Relaxed structures from a DFT study of these cases, among others:
- the vacancy left by removing a top Mg atom (originally bonded to 5 F) and 2 F on MgF2(110)
- the reaction Mg* + 2 F* + CH4(g) → Mg vacancy + MgF(CH3)(g) + HF(g) at a top Mg atom (originally bonded to 5 F) on MgF2(110)
- the reaction Mg* + 2 F* → Mg vacancy + MgF2(g) at a top Mg atom (originally bonded to 5 F) on MgF2(110)
- the reaction Mg(CH3)* + F* → Mg vacancy + MgF(CH3)(g) at a top Mg atom (originally bonded to 5 F) on MgF2(110)
- the reaction Mg* + F* + CH4(g) → Mg(CH3)* + HF(g) at a top Mg atom (originally bonded to 5 F) on MgF2(110)
- the reaction Mg* + 2 F* + Al(CH3)3(g) → Mg vacancy + MgF(CH3)(g) + AlF(CH3)2(g) at a top Mg atom (originally bonded to 5 F) on MgF2(110)
- a top Mg atom (originally bonded to 5 F) carrying 1 CH3 (the surface has 1 F fewer) on MgF2(110)
- the reaction Mg* + F* + Al(CH3)3(g) → Mg(CH3)* + AlF(CH3)2(g) at a top Mg atom (originally bonded to 5 F) on MgF2(110)

They can include metastable forms and reference structures, such as a clean host or a free molecule. Learned potentials proposed many of the starting structures, and made any amorphous part.

A slab (96 F and 48 Mg atoms), relaxed in r2SCAN+rVV10 with the first 40 atoms held:
144
Lattice="13.0206 0 0 6.5103 12.1487 0 0 0 30" pbc="T T F"
F 0.002 -0.001 6
F 6.512 -0.001 6
F 6.512 3.036 6
F 13.023 3.036 6
F 6.512 6.074 6
F 13.022 6.073 6
F 6.512 9.111 6
F 13.022 9.111 6
Mg 6.51 1.518 7.135
Mg 13.02 1.518 7.135
Mg 6.51 4.555 7.135
Mg 13.02 4.555 7.135
Mg 6.51 7.592 7.135
Mg 13.02 7.592 7.135
Mg 6.51 10.629 7.135
Mg 13.02 10.629 7.135
F 2.028 1.517 7.167
F 4.482 1.518 7.162
F 8.538 1.517 7.167
F 10.992 1.518 7.162
F 4.481 4.555 7.162
F 8.538 4.554 7.167
F 10.992 4.554 7.162
F 15.048 4.555 7.167
F 4.481 7.592 7.163
F 8.538 7.591 7.167
F 10.992 7.591 7.162
F 15.048 7.592 7.167
F 8.538 10.629 7.167
F 10.992 10.629 7.162
F 15.048 10.629 7.167
F 17.503 10.629 7.162
Mg 3.255 -0.001 7.346
Mg 9.765 -0.001 7.346
Mg 3.255 3.036 7.346
Mg 9.765 3.036 7.346
Mg 3.255 6.074 7.346
Mg 9.765 6.073 7.346
Mg 9.765 9.11 7.346
Mg 16.275 9.111 7.346
F 6.506 -0.001 8.551
F 13.018 -0.001 8.551
F 6.504 3.036 8.551
F 13.021 3.037 8.551
F 6.506 6.074 8.551
F 13.017 6.074 8.551
F 6.51 9.111 8.551
F 13.024 9.111 8.551
F 3.257 -0.001 9.259
F 9.768 -0.001 9.26
F 3.253 3.037 9.259
F 9.767 3.036 9.259
F 3.256 6.074 9.259
F 9.769 6.073 9.259
F 9.765 9.11 9.259
F 16.277 9.111 9.259
Mg 0 0 10.534
Mg 6.51 0 10.534
F 1.298 1.518 10.53
Mg 3.255 1.518 10.534
F 5.212 1.519 10.534
F 7.809 1.518 10.527
Mg 9.765 1.517 10.534
F 11.722 1.517 10.535
Mg 6.511 3.037 10.534
Mg 13.021 3.037 10.534
Mg 3.255 4.556 10.533
F 5.212 4.556 10.535
F 7.809 4.556 10.529
Mg 9.766 4.554 10.533
F 11.722 4.555 10.536
F 14.32 4.556 10.527
Mg 6.51 6.074 10.534
Mg 13.02 6.075 10.534
F 5.211 7.592 10.533
F 7.809 7.592 10.533
Mg 9.767 7.592 10.533
F 11.723 7.593 10.537
F 14.32 7.592 10.526
Mg 16.275 7.593 10.533
Mg 6.511 9.11 10.535
Mg 13.021 9.112 10.534
F 7.809 10.629 10.534
Mg 9.765 10.629 10.534
F 11.722 10.63 10.535
F 14.319 10.631 10.527
Mg 16.276 10.63 10.535
F 18.232 10.629 10.537
F 3.248 0 11.808
F 9.763 -0.001 11.808
F 3.251 3.036 11.808
F 9.765 3.036 11.808
F 9.761 6.074 11.807
F 16.269 6.074 11.807
F 9.766 9.11 11.807
F 16.275 9.111 11.809
F 0.003 0 12.518
F 6.512 -0.001 12.518
F 6.516 3.036 12.518
F 13.026 3.037 12.516
F 6.512 6.074 12.518
F 13.025 6.074 12.517
F 6.52 9.109 12.518
F 13.03 9.11 12.517
Mg 3.258 -0.001 13.721
Mg 9.768 -0.001 13.721
Mg 3.255 3.037 13.72
Mg 9.766 3.036 13.72
Mg 3.259 6.073 13.72
Mg 9.767 6.073 13.72
Mg 9.768 9.11 13.72
Mg 16.277 9.11 13.721
F 2.031 1.517 13.908
F 4.484 1.518 13.899
Mg 6.509 1.517 13.933
F 8.54 1.517 13.906
F 10.995 1.518 13.896
Mg 13.023 1.518 13.932
F 4.485 4.554 13.895
Mg 6.513 4.555 13.932
F 8.54 4.555 13.906
F 10.995 4.555 13.899
Mg 13.022 4.556 13.933
F 15.051 4.555 13.901
F 4.486 7.591 13.897
Mg 6.513 7.591 13.934
F 8.541 7.592 13.904
F 10.995 7.591 13.899
Mg 13.022 7.592 13.933
F 15.051 7.592 13.902
Mg 6.513 10.628 13.934
F 8.541 10.629 13.905
F 10.995 10.629 13.896
Mg 13.023 10.629 13.932
F 15.05 10.629 13.908
F 17.505 10.628 13.897
F -0.001 0 15.068
F 6.509 3.037 15.068
F 13.019 3.037 15.067
F 6.508 6.073 15.069
F 13.024 6.074 15.069
F 6.507 9.109 15.07
F 13.019 9.111 15.067
F 13.016 12.147 15.069

A slab (1 C, 95 F, 3 H and 48 Mg atoms), relaxed in r2SCAN+rVV10 with the first 40 atoms held:
147
Lattice="13.0206 0 0 6.5103 12.1487 0 0 0 30" pbc="T T F"
F 0.002 -0.001 6
F 6.512 -0.001 6
F 6.512 3.036 6
F 13.023 3.036 6
F 6.512 6.074 6
F 13.022 6.073 6
F 6.512 9.111 6
F 13.022 9.111 6
Mg 6.51 1.518 7.135
Mg 13.02 1.518 7.135
Mg 6.51 4.555 7.135
Mg 13.02 4.555 7.135
Mg 6.51 7.592 7.135
Mg 13.02 7.592 7.135
Mg 6.51 10.629 7.135
Mg 13.02 10.629 7.135
F 2.028 1.517 7.167
F 4.482 1.518 7.162
F 8.538 1.517 7.167
F 10.992 1.518 7.162
F 4.481 4.555 7.162
F 8.538 4.554 7.167
F 10.992 4.554 7.162
F 15.048 4.555 7.167
F 4.481 7.592 7.163
F 8.538 7.591 7.167
F 10.992 7.591 7.162
F 15.048 7.592 7.167
F 8.538 10.629 7.167
F 10.992 10.629 7.162
F 15.048 10.629 7.167
F 17.503 10.629 7.162
Mg 3.255 -0.001 7.346
Mg 9.765 -0.001 7.346
Mg 3.255 3.036 7.346
Mg 9.765 3.036 7.346
Mg 3.255 6.074 7.346
Mg 9.765 6.073 7.346
Mg 9.765 9.11 7.346
Mg 16.275 9.111 7.346
F 6.501 3.037 8.546
F 6.495 6.074 8.549
F 13.006 9.11 8.55
F 13.011 12.147 8.546
F 13.009 3.037 8.55
F 13.007 6.072 8.55
F 6.498 9.113 8.55
F 19.519 12.147 8.55
F 3.284 0.002 9.266
F 3.284 3.033 9.266
F 9.799 3.037 9.257
F 3.276 6.066 9.26
F 9.797 6.076 9.257
F 9.787 9.118 9.26
F 16.307 9.108 9.257
F 16.309 12.147 9.257
Mg 0.027 0.002 10.532
F 1.315 1.517 10.484
F 7.828 1.518 10.484
Mg 9.781 1.518 10.529
Mg 6.537 3.039 10.523
Mg 13.048 3.033 10.532
Mg 3.26 4.548 10.546
F 7.825 4.566 10.483
Mg 9.778 4.558 10.53
F 14.325 4.559 10.505
Mg 6.52 6.073 10.532
Mg 13.031 6.075 10.531
F 7.817 7.593 10.504
Mg 9.772 7.596 10.529
F 14.327 7.591 10.504
Mg 16.282 7.588 10.529
Mg 6.521 9.109 10.532
Mg 13.031 9.111 10.533
F 7.815 10.624 10.505
Mg 9.77 10.636 10.545
F 14.335 10.618 10.483
Mg 16.289 10.626 10.53
Mg 13.047 12.145 10.523
Mg 3.275 1.518 10.553
F 5.233 1.518 10.568
F 11.741 1.518 10.578
F 5.221 4.546 10.571
F 11.738 4.544 10.577
F 5.22 7.592 10.558
F 11.73 7.592 10.558
F 11.731 10.638 10.571
F 18.248 10.639 10.576
F 3.176 0.001 11.83
F 3.176 3.034 11.831
F 9.74 3.038 11.8
F 9.748 6.077 11.803
F 16.26 6.075 11.805
F 9.75 9.109 11.805
F 16.259 9.107 11.803
F 16.251 12.145 11.8
F 0.127 0.04 12.531
F 13.149 2.995 12.531
F 6.661 3.068 12.493
F 6.574 6.08 12.515
F 13.079 6.071 12.515
F 6.568 9.113 12.515
F 13.085 9.104 12.515
F 13.171 12.117 12.493
F 4.611 1.518 13.514
Mg 9.779 3.047 13.71
Mg 3.271 6.061 13.716
Mg 9.791 6.083 13.715
Mg 9.781 9.122 13.716
Mg 16.301 9.101 13.714
Mg 16.29 12.137 13.71
Mg 3.348 0.029 13.76
F 10.998 1.518 13.801
Mg 3.347 3.006 13.76
F 4.525 4.569 13.836
F 11.024 4.562 13.813
F 11.036 10.614 13.836
F 17.534 10.622 13.815
Mg 6.559 1.518 13.866
Mg 12.974 1.517 13.931
F 15.083 4.536 13.947
Mg 6.543 4.558 13.924
Mg 13.057 4.559 13.922
F 4.508 7.584 13.869
Mg 6.535 7.59 13.933
F 8.564 7.598 13.934
F 11.018 7.601 13.869
Mg 13.045 7.594 13.933
F 15.074 7.585 13.934
Mg 6.546 10.625 13.923
F 8.573 10.649 13.947
Mg 13.053 10.626 13.924
F 8.572 1.518 13.968
F 8.574 4.563 13.973
F 15.083 10.621 13.971
F 6.434 0.019 15.028
F 6.432 3.017 15.028
F 12.888 3.04 15.054
F 6.514 6.071 15.068
F 13.011 6.07 15.065
F 6.505 9.114 15.065
F 13.023 9.112 15.068
F 19.398 12.143 15.054
C 2.446 1.517 15.202
H 2.951 0.685 15.736
H 1.465 1.506 15.671
H 2.933 2.358 15.737

A slab (1 C, 95 F, 3 H and 48 Mg atoms), relaxed in r2SCAN+rVV10 with the first 40 atoms held:
147
Lattice="13.0206 0 0 6.5103 12.1487 0 0 0 30" pbc="T T F"
F 0.002 -0.001 6
F 6.512 -0.001 6
F 6.512 3.036 6
F 13.023 3.036 6
F 6.512 6.074 6
F 13.022 6.073 6
F 6.512 9.111 6
F 13.022 9.111 6
Mg 6.51 1.518 7.135
Mg 13.02 1.518 7.135
Mg 6.51 4.555 7.135
Mg 13.02 4.555 7.135
Mg 6.51 7.592 7.135
Mg 13.02 7.592 7.135
Mg 6.51 10.629 7.135
Mg 13.02 10.629 7.135
F 2.028 1.517 7.167
F 4.482 1.518 7.162
F 8.538 1.517 7.167
F 10.992 1.518 7.162
F 4.481 4.555 7.162
F 8.538 4.554 7.167
F 10.992 4.554 7.162
F 15.048 4.555 7.167
F 4.481 7.592 7.163
F 8.538 7.591 7.167
F 10.992 7.591 7.162
F 15.048 7.592 7.167
F 8.538 10.629 7.167
F 10.992 10.629 7.162
F 15.048 10.629 7.167
F 17.503 10.629 7.162
Mg 3.255 -0.001 7.346
Mg 9.765 -0.001 7.346
Mg 3.255 3.036 7.346
Mg 9.765 3.036 7.346
Mg 3.255 6.074 7.346
Mg 9.765 6.073 7.346
Mg 9.765 9.11 7.346
Mg 16.275 9.111 7.346
F 6.501 3.037 8.546
F 6.496 6.074 8.55
F 13.006 9.11 8.55
F 13.012 12.147 8.546
F 13.009 3.037 8.551
F 13.008 6.072 8.55
F 6.497 9.112 8.55
F 19.52 12.147 8.551
F 3.284 0.002 9.266
F 3.285 3.034 9.266
F 9.799 3.037 9.257
F 3.276 6.066 9.26
F 9.797 6.075 9.257
F 9.787 9.118 9.26
F 16.307 9.108 9.257
F 16.309 12.147 9.257
Mg 0.027 0.002 10.532
F 1.315 1.518 10.485
F 7.828 1.518 10.484
Mg 9.781 1.517 10.529
Mg 6.536 3.039 10.523
Mg 13.048 3.033 10.532
Mg 3.26 4.548 10.545
F 7.825 4.565 10.484
Mg 9.779 4.557 10.53
F 14.326 4.559 10.506
Mg 6.521 6.073 10.532
Mg 13.032 6.075 10.531
F 7.817 7.593 10.504
Mg 9.772 7.596 10.528
F 14.327 7.592 10.505
Mg 16.282 7.588 10.53
Mg 6.52 9.109 10.532
Mg 13.03 9.111 10.532
F 7.815 10.624 10.506
Mg 9.77 10.636 10.545
F 14.335 10.617 10.484
Mg 16.288 10.626 10.529
Mg 13.047 12.145 10.523
Mg 3.275 1.518 10.553
F 5.233 1.517 10.568
F 11.741 1.518 10.577
F 5.221 4.547 10.571
F 11.738 4.545 10.577
F 5.22 7.591 10.557
F 11.73 7.591 10.557
F 11.73 10.638 10.57
F 18.248 10.64 10.575
F 3.174 0.001 11.83
F 3.178 3.034 11.83
F 9.742 3.037 11.801
F 9.746 6.078 11.802
F 16.258 6.075 11.806
F 9.752 9.108 11.804
F 16.263 9.108 11.805
F 16.251 12.145 11.8
F 0.122 0.04 12.53
F 13.148 2.996 12.532
F 6.658 3.068 12.492
F 6.576 6.08 12.515
F 13.082 6.072 12.515
F 6.563 9.113 12.516
F 13.081 9.104 12.515
F 13.172 12.116 12.492
F 4.61 1.512 13.511
Mg 9.784 3.046 13.711
Mg 3.267 6.061 13.717
Mg 9.787 6.083 13.714
Mg 9.784 9.122 13.714
Mg 16.306 9.102 13.717
Mg 16.283 12.137 13.709
Mg 3.342 0.029 13.76
F 10.997 1.511 13.807
Mg 3.352 3.006 13.759
F 4.525 4.572 13.835
F 11.023 4.566 13.808
F 11.035 10.617 13.839
F 17.534 10.628 13.826
Mg 6.557 1.517 13.865
Mg 12.975 1.52 13.933
Mg 6.542 4.558 13.924
Mg 13.055 4.561 13.922
F 4.508 7.582 13.871
Mg 6.534 7.59 13.933
F 8.564 7.6 13.932
F 11.018 7.598 13.869
Mg 13.045 7.595 13.934
F 15.075 7.588 13.933
Mg 6.548 10.626 13.924
F 8.573 10.644 13.939
Mg 13.051 10.626 13.924
F 8.569 1.521 13.964
F 15.083 4.531 13.951
F 8.573 4.56 13.973
F 15.081 10.618 13.967
F 6.439 0.019 15.029
F 6.425 3.016 15.028
F 12.863 3.045 15.054
F 6.516 6.071 15.068
F 13.017 6.071 15.065
F 6.503 9.114 15.065
F 13.021 9.113 15.069
F 19.434 12.147 15.056
C 2.445 1.528 15.2
H 2.798 0.619 15.727
H 1.472 1.672 15.665
H 3.065 2.275 15.739

A slab (1 C, 95 F, 3 H and 48 Mg atoms), relaxed in r2SCAN+rVV10 with the first 40 atoms held:
147
Lattice="13.0206 0 0 6.5103 12.1487 0 0 0 30" pbc="T T F"
F 0.002 -0.001 6
F 6.512 -0.001 6
F 6.512 3.036 6
F 13.023 3.036 6
F 6.512 6.074 6
F 13.022 6.073 6
F 6.512 9.111 6
F 13.022 9.111 6
Mg 6.51 1.518 7.135
Mg 13.02 1.518 7.135
Mg 6.51 4.555 7.135
Mg 13.02 4.555 7.135
Mg 6.51 7.592 7.135
Mg 13.02 7.592 7.135
Mg 6.51 10.629 7.135
Mg 13.02 10.629 7.135
F 2.028 1.517 7.167
F 4.482 1.518 7.162
F 8.538 1.517 7.167
F 10.992 1.518 7.162
F 4.481 4.555 7.162
F 8.538 4.554 7.167
F 10.992 4.554 7.162
F 15.048 4.555 7.167
F 4.481 7.592 7.163
F 8.538 7.591 7.167
F 10.992 7.591 7.162
F 15.048 7.592 7.167
F 8.538 10.629 7.167
F 10.992 10.629 7.162
F 15.048 10.629 7.167
F 17.503 10.629 7.162
Mg 3.255 -0.001 7.346
Mg 9.765 -0.001 7.346
Mg 3.255 3.036 7.346
Mg 9.765 3.036 7.346
Mg 3.255 6.074 7.346
Mg 9.765 6.073 7.346
Mg 9.765 9.11 7.346
Mg 16.275 9.111 7.346
F 6.501 3.038 8.545
F 13.009 3.037 8.55
F 6.494 6.075 8.549
F 13.007 6.072 8.55
F 13.006 9.109 8.55
F 13.012 12.146 8.545
F 19.519 12.147 8.55
F 6.497 9.113 8.55
F 3.284 0.003 9.268
F 3.284 3.032 9.268
F 9.799 3.038 9.257
F 3.276 6.065 9.26
F 9.798 6.077 9.257
F 9.786 9.118 9.26
F 16.308 9.108 9.257
F 16.31 12.146 9.257
Mg 0.027 0.002 10.529
F 1.314 1.517 10.487
F 7.83 1.518 10.481
Mg 9.781 1.518 10.527
Mg 6.538 3.04 10.52
Mg 13.047 3.033 10.529
Mg 3.259 4.546 10.547
F 7.826 4.568 10.479
Mg 9.779 4.558 10.529
F 14.324 4.56 10.506
Mg 6.52 6.073 10.532
Mg 13.03 6.075 10.53
F 7.817 7.593 10.505
Mg 9.772 7.596 10.53
F 14.327 7.591 10.504
Mg 16.282 7.588 10.529
Mg 6.52 9.109 10.53
Mg 13.03 9.111 10.532
F 7.814 10.624 10.506
Mg 9.77 10.638 10.547
F 14.336 10.616 10.479
Mg 16.289 10.626 10.529
Mg 13.048 12.144 10.52
Mg 3.276 1.518 10.562
F 5.236 1.518 10.566
F 11.74 1.518 10.575
F 5.221 4.546 10.572
F 11.737 4.545 10.575
F 5.22 7.592 10.558
F 11.73 7.592 10.558
F 11.731 10.638 10.572
F 18.248 10.639 10.575
F 3.17 3.039 11.834
F 9.741 3.038 11.8
F 9.749 6.076 11.805
F 16.26 6.076 11.805
F 9.749 9.108 11.805
F 16.259 9.108 11.805
F 9.681 12.145 11.834
F 16.252 12.146 11.8
F 0.114 0.04 12.529
F 13.134 2.995 12.529
F 6.68 3.075 12.488
F 6.574 6.08 12.515
F 13.077 6.071 12.515
F 6.567 9.113 12.515
F 13.085 9.103 12.516
F 13.189 12.109 12.488
F 4.634 1.519 13.449
Mg 9.769 3.049 13.709
Mg 3.271 6.059 13.715
Mg 9.793 6.084 13.717
Mg 9.78 9.126 13.716
Mg 16.302 9.1 13.716
Mg 16.281 12.135 13.709
Mg 3.361 0.042 13.769
Mg 6.56 1.518 13.849
F 10.986 1.519 13.813
Mg 3.358 2.994 13.769
F 4.526 4.567 13.837
F 11.023 4.557 13.82
F 11.036 10.616 13.837
F 17.532 10.625 13.818
Mg 12.951 1.517 13.922
F 15.085 4.535 13.947
Mg 6.541 4.559 13.924
Mg 13.058 4.558 13.917
F 4.509 7.583 13.87
Mg 6.536 7.59 13.934
F 8.565 7.599 13.934
F 11.019 7.602 13.87
Mg 13.045 7.593 13.935
F 15.075 7.584 13.935
Mg 6.547 10.624 13.917
Mg 13.051 10.625 13.923
F 8.575 10.651 13.949
F 8.566 1.517 13.966
F 8.571 4.567 13.977
F 15.081 10.618 13.978
F 6.416 0.024 15.02
F 6.419 3.011 15.02
F 12.897 -0.001 15.051
F 12.91 3.034 15.052
F 6.512 6.071 15.069
F 13.011 6.066 15.064
F 6.504 9.117 15.064
F 13.023 9.112 15.069
C 2.476 1.515 15.189
H 1.867 0.692 15.581
H 1.926 2.372 15.597
H 3.401 1.479 15.793

A slab (1 C, 95 F, 3 H and 48 Mg atoms), relaxed in r2SCAN+rVV10 with the first 40 atoms held:
147
Lattice="13.0206 0 0 6.5103 12.1487 0 0 0 30" pbc="T T F"
F 0.002 -0.001 6
F 6.512 -0.001 6
F 6.512 3.036 6
F 13.023 3.036 6
F 6.512 6.074 6
F 13.022 6.073 6
F 6.512 9.111 6
F 13.022 9.111 6
Mg 6.51 1.518 7.135
Mg 13.02 1.518 7.135
Mg 6.51 4.555 7.135
Mg 13.02 4.555 7.135
Mg 6.51 7.592 7.135
Mg 13.02 7.592 7.135
Mg 6.51 10.629 7.135
Mg 13.02 10.629 7.135
F 2.028 1.517 7.167
F 4.482 1.518 7.162
F 8.538 1.517 7.167
F 10.992 1.518 7.162
F 4.481 4.555 7.162
F 8.538 4.554 7.167
F 10.992 4.554 7.162
F 15.048 4.555 7.167
F 4.481 7.592 7.163
F 8.538 7.591 7.167
F 10.992 7.591 7.162
F 15.048 7.592 7.167
F 8.538 10.629 7.167
F 10.992 10.629 7.162
F 15.048 10.629 7.167
F 17.503 10.629 7.162
Mg 3.255 -0.001 7.346
Mg 9.765 -0.001 7.346
Mg 3.255 3.036 7.346
Mg 9.765 3.036 7.346
Mg 3.255 6.074 7.346
Mg 9.765 6.073 7.346
Mg 9.765 9.11 7.346
Mg 16.275 9.111 7.346
F 6.508 9.11 8.55
F 13.018 9.112 8.55
F -0.002 -0.001 8.55
F 6.508 0 8.554
F 6.508 3.036 8.555
F 13.019 3.036 8.551
F 6.508 6.072 8.554
F 13.019 6.074 8.55
F 3.26 -0.001 9.258
F 9.767 -0.001 9.258
F 3.258 3.036 9.258
F 9.769 3.036 9.258
F 3.26 6.073 9.258
F 9.767 6.073 9.258
F 9.769 9.111 9.258
F 16.279 9.11 9.258
Mg 6.512 0.003 10.542
F 1.3 1.517 10.53
Mg 3.256 1.518 10.531
F 5.212 1.521 10.542
F 7.811 1.522 10.538
Mg 9.767 1.518 10.532
F 11.724 1.517 10.535
Mg 6.511 3.036 10.544
Mg 13.022 3.036 10.533
Mg 3.256 4.555 10.531
F 5.212 4.551 10.542
F 7.811 4.55 10.538
Mg 9.767 4.555 10.532
F 11.724 4.555 10.535
F 14.32 4.555 10.53
Mg 6.512 6.07 10.542
Mg 13.022 6.074 10.533
F 5.213 7.59 10.538
F 7.811 7.59 10.533
Mg 9.767 7.592 10.532
F 11.724 7.593 10.533
F 14.321 7.593 10.529
Mg 16.278 7.592 10.532
Mg 6.512 9.109 10.531
Mg 13.022 9.112 10.531
F 7.811 10.628 10.529
Mg 9.768 10.63 10.533
F 11.724 10.632 10.539
F 14.321 10.631 10.534
Mg 16.277 10.629 10.532
F 18.234 10.629 10.534
Mg 6.512 12.147 10.533
F 3.252 0 11.806
F 9.768 -0.001 11.805
F 3.251 3.036 11.804
F 9.77 3.036 11.806
F 9.768 6.074 11.804
F 16.272 6.073 11.806
F 9.766 9.111 11.806
F 16.277 9.11 11.806
F 6.516 0.014 12.524
F 6.51 3.036 12.547
F 13.027 3.036 12.517
F 6.516 6.06 12.524
F 13.027 6.075 12.517
F 6.516 9.11 12.513
F 13.026 9.111 12.513
F 6.517 12.146 12.517
Mg 3.255 -0.001 13.717
Mg 3.247 3.036 13.713
Mg 9.774 3.036 13.717
Mg 3.255 6.074 13.717
Mg 9.767 6.076 13.715
Mg 9.772 9.112 13.719
Mg 16.282 9.109 13.718
Mg 16.277 12.146 13.716
F 2.026 1.517 13.903
F 4.478 1.521 13.906
F 8.547 1.517 13.903
F 10.997 1.515 13.896
Mg 13.021 1.516 13.933
F 4.478 4.552 13.903
F 8.547 4.556 13.9
F 10.997 4.558 13.896
Mg 13.022 4.557 13.933
F 15.047 4.556 13.903
F 4.485 7.589 13.894
Mg 6.515 7.586 13.92
F 8.543 7.595 13.899
F 10.997 7.592 13.897
Mg 13.024 7.595 13.932
F 15.052 7.594 13.905
Mg 6.514 10.626 13.932
F 8.542 10.628 13.906
F 10.996 10.633 13.894
Mg 13.025 10.635 13.919
F 15.054 10.626 13.899
F 17.507 10.629 13.897
Mg 6.515 1.556 13.976
Mg 6.515 4.516 13.975
F 13.014 3.036 15.068
F 6.52 6.08 15.067
F 13.024 6.076 15.068
F 6.507 9.104 15.061
F 13.017 9.117 15.061
F 6.513 12.145 15.068
F 13.03 12.139 15.067
C 6.53 3.038 15.665
H 6.049 2.171 16.137
H 7.527 3.063 16.129
H 6.008 3.883 16.134

A slab (94 F and 47 Mg atoms), relaxed in r2SCAN+rVV10 with the first 40 atoms held:
141
Lattice="13.0206 0 0 6.5103 12.1487 0 0 0 30" pbc="T T F"
F 0.002 -0.001 6
F 6.512 -0.001 6
F 6.512 3.036 6
F 13.023 3.036 6
F 6.512 6.074 6
F 13.022 6.073 6
F 6.512 9.111 6
F 13.022 9.111 6
Mg 6.51 1.518 7.135
Mg 13.02 1.518 7.135
Mg 6.51 4.555 7.135
Mg 13.02 4.555 7.135
Mg 6.51 7.592 7.135
Mg 13.02 7.592 7.135
Mg 6.51 10.629 7.135
Mg 13.02 10.629 7.135
F 2.028 1.517 7.167
F 4.482 1.518 7.162
F 8.538 1.517 7.167
F 10.992 1.518 7.162
F 4.481 4.555 7.162
F 8.538 4.554 7.167
F 10.992 4.554 7.162
F 15.048 4.555 7.167
F 4.481 7.592 7.163
F 8.538 7.591 7.167
F 10.992 7.591 7.162
F 15.048 7.592 7.167
F 8.538 10.629 7.167
F 10.992 10.629 7.162
F 15.048 10.629 7.167
F 17.503 10.629 7.162
Mg 3.255 -0.001 7.346
Mg 9.765 -0.001 7.346
Mg 3.255 3.036 7.346
Mg 9.765 3.036 7.346
Mg 3.255 6.074 7.346
Mg 9.765 6.073 7.346
Mg 9.765 9.11 7.346
Mg 16.275 9.111 7.346
F 13.001 0.01 8.537
F 6.519 3.048 8.54
F 6.521 6.08 8.549
F 13.006 6.065 8.537
F 6.511 9.096 8.531
F 13.022 9.105 8.548
F 13.029 12.141 8.549
F 13.014 3.041 8.569
F 3.238 0.032 9.271
F 9.785 0.006 9.26
F 3.233 3.041 9.257
F 9.785 3.039 9.263
F 3.261 6.045 9.278
F 9.767 6.076 9.263
F 9.751 9.118 9.259
F 16.293 9.086 9.256
F 5.224 1.491 10.506
F 7.82 1.509 10.507
Mg 9.764 1.516 10.541
Mg 6.49 3.009 10.502
F 7.813 4.552 10.544
Mg 9.768 4.557 10.527
Mg 6.522 6.061 10.513
Mg 13.013 6.101 10.487
Mg 9.767 7.609 10.531
F 11.713 7.613 10.499
F 14.322 7.594 10.518
Mg 16.283 7.563 10.545
Mg 6.516 9.122 10.479
Mg 13.026 9.119 10.536
F 7.801 10.629 10.477
F 11.72 10.619 10.534
F 14.326 10.626 10.514
Mg 16.274 10.621 10.522
F 18.226 10.614 10.472
Mg 9.763 10.658 10.535
Mg 6.502 12.135 10.492
Mg 13.019 12.14 10.545
F 1.263 1.512 10.601
F 11.727 1.54 10.591
Mg 3.258 1.559 10.646
Mg 13.042 3.042 10.553
Mg 3.255 4.515 10.62
F 5.244 4.572 10.56
F 11.728 4.551 10.583
F 14.286 4.58 10.6
F 5.238 7.583 10.579
F 7.805 7.582 10.554
F 3.286 3.056 11.808
F 9.743 3.054 11.814
F 3.298 6.08 11.85
F 9.781 6.078 11.813
F 9.717 9.112 11.813
F 16.264 9.105 11.785
F 9.727 12.116 11.828
F 16.314 12.143 11.812
F 6.567 2.972 12.467
F 12.933 6.201 12.459
F 13.022 9.112 12.527
F 6.543 9.178 12.458
F 19.429 12.021 12.464
F 13.076 12.104 12.522
F 6.599 6.058 12.596
F 12.954 3.044 12.694
Mg 12.999 1.339 13.724
Mg 9.684 3.048 13.716
Mg 13.07 4.733 13.712
Mg 9.827 6.097 13.717
Mg 6.462 7.688 13.681
Mg 16.216 9.087 13.692
Mg 9.717 9.168 13.727
Mg 16.277 12.126 13.73
Mg 3.236 0.135 13.757
Mg 6.478 4.384 13.76
Mg 3.285 5.985 13.786
F 4.504 7.662 13.815
F 8.555 1.492 13.865
F 11.003 1.587 13.938
F 11.005 4.499 13.927
F 8.478 7.545 13.942
F 10.951 7.66 13.906
F 10.962 10.642 13.925
Mg 12.992 10.644 13.948
F 15.041 10.61 13.865
F 17.483 10.576 13.905
F 1.818 1.339 13.993
F 4.616 1.343 13.962
Mg 6.494 1.445 13.993
F 8.516 4.651 13.953
F 14.931 4.732 13.976
Mg 13.009 7.646 13.955
F 15.042 7.563 13.956
Mg 6.482 10.604 13.983
F 8.482 10.643 13.965
F 4.892 5.184 14.382
F 6.722 3.042 15.038
F 12.8 6.069 15.024
F 6.504 9 15.033
F 12.768 0.003 15.061
F 13.017 9.13 15.101
F 13.216 12.097 15.134
